Relaxed surfaces of CsMo6F5O16 (C2)

Miller indices refer to the conventional cell with roughly a = 12.9 Å, b = 7.5 Å, c = 10.1 Å, beta = 115.2°. A slab's termination, or an adsorbate's site, needn't be the most stable one. Unless it was free, the lattice is the bulk crystal's, which may come from another functional.

A (001) slab (2 Cs, 10 F, 12 Mo and 32 O atoms), relaxed in r2SCAN+rVV10:
56
Lattice="7.3851 0 0 -3.4758 6.516 0 0 0 32.7272" pbc="T T F"
O 5.182 1.398 8.38
F 1.907 1.427 8.479
F 3.848 4.185 8.494
Mo 5.503 1.424 10.018
O 2.392 5.836 10.041
O -0.092 1.655 10.1
O -2.228 5.795 10.121
Mo 1.79 0.915 10.253
Mo 3.39 4.402 10.271
O 3.546 0.707 10.412
O 2.215 3.144 10.437
O 4.939 3.052 10.528
F 5.612 0.9 12.113
O 1.518 1.136 12.11
Cs -0.116 4.346 12.127
O 3.695 4.738 12.108
O 4.947 3.049 13.671
O 3.555 0.687 13.775
O 2.211 3.141 13.762
Mo 3.387 4.395 13.943
Mo 1.801 0.905 13.959
O -2.234 5.793 14.102
Mo 5.502 1.424 14.199
O -0.089 1.636 14.158
O 2.401 5.832 14.188
F 2.008 1.427 15.724
F 3.817 4.121 15.724
O 5.13 1.435 15.829
O -1.391 5.348 16.898
F 0.071 2.589 17.003
F 1.597 5.452 17.003
O 3.773 5.009 18.539
Mo -1.576 5.67 18.528
O 1.243 0.838 18.569
O 5.92 0.901 18.625
Mo -0.292 2.161 18.768
Mo 2.041 5.203 18.784
O -1.31 3.606 18.952
O 1.488 3.575 18.965
O 0.119 5.946 19.056
O 0.045 2.02 20.618
Cs 3.646 2.089 20.6
F -2.09 5.521 20.614
O 2.199 5.636 20.619
O 0.126 5.94 22.199
O -1.287 3.607 22.315
O 1.489 3.58 22.29
Mo -0.278 2.155 22.474
Mo 2.046 5.208 22.456
O 1.261 0.843 22.627
O 5.919 0.907 22.606
O 3.78 5.003 22.687
Mo -1.577 5.671 22.709
F 0.119 2.499 24.248
F 1.639 5.511 24.233
O -1.448 5.376 24.347

A (001) slab (3 Cs, 15 F, 18 Mo and 48 O atoms), relaxed in r2SCAN+rVV10 with the first 34 atoms held:
84
Lattice="7.3851 0 0 -3.4758 6.516 0 0 0 41.6337" pbc="T T F"
F 1.758 1.367 15.506
F 3.934 4.202 15.542
O 5.517 1.353 15.631
O -1.646 5.65 17.097
F 0.136 2.34 17.221
F 1.613 5.594 17.186
Mo -1.679 5.755 18.745
O 3.673 5.079 18.808
O 5.84 0.968 18.945
O -1.392 3.656 18.874
Mo -0.392 2.229 18.973
O 1.418 3.625 19.028
Mo 1.947 5.244 18.961
O 1.149 0.866 19.076
O 0.039 5.985 19.164
Cs 3.534 2.155 20.817
O -0.116 2.388 20.814
F -1.992 5.252 20.817
O 1.983 5.559 20.82
O 1.174 0.873 22.47
O 5.828 0.979 22.606
O 0.044 5.96 22.558
Mo -0.377 2.208 22.672
O 1.402 3.63 22.689
Mo 1.972 5.242 22.661
O -1.335 3.653 22.825
O 3.701 5.031 22.76
Mo -1.696 5.765 22.889
F 0.088 2.078 24.448
F 1.821 5.759 24.412
O -1.804 5.745 24.537
O 1.893 3.527 26.003
F 3.675 0.216 26.128
F 5.152 3.471 26.092
O 5.627 1.408 8.161
F 1.616 1.402 8.256
F 3.948 4.139 8.273
Mo 5.635 1.367 9.829
O 2.489 5.776 9.829
O 3.637 0.673 9.857
O -2.138 5.728 9.913
Mo 1.885 0.849 10
Mo 3.477 4.333 10.051
O -0.009 1.571 10.247
O 2.295 3.076 10.173
O 5.017 2.988 10.304
F 5.337 0.755 11.894
O 1.93 1.008 11.879
Cs -0.001 4.332 11.912
O 3.759 4.639 11.895
O 5.02 2.979 13.509
O -0.005 1.546 13.611
O 2.314 3.061 13.614
Mo 3.483 4.329 13.746
Mo 1.9 0.823 13.751
O -2.139 5.708 13.846
O 3.651 0.622 13.855
O 2.482 5.762 13.947
Mo 5.619 1.345 13.964
O -0.173 2.925 27.686
Mo 1.838 3.613 27.67
O 2.127 1.536 27.779
O -1.521 5.338 27.787
Mo 3.129 0.086 27.882
Mo 5.477 3.133 27.888
O 4.908 1.505 28.019
O 1.187 5.261 28.023
O 3.563 3.853 28.124
Cs 7.119 0.06 29.722
F 1.451 3.086 29.74
O -1.764 3.522 29.739
O 3.278 0.2 29.755
O 3.571 3.855 31.329
O 1.211 5.27 31.386
O 4.93 1.495 31.461
Mo 3.158 0.084 31.634
Mo 5.483 3.129 31.583
O -1.504 5.348 31.721
O 2.179 1.548 31.777
O -0.163 2.936 31.804
Mo 1.851 3.638 31.804
F 3.773 0.108 33.378
F 5.091 3.454 33.361
O 1.891 3.65 33.473
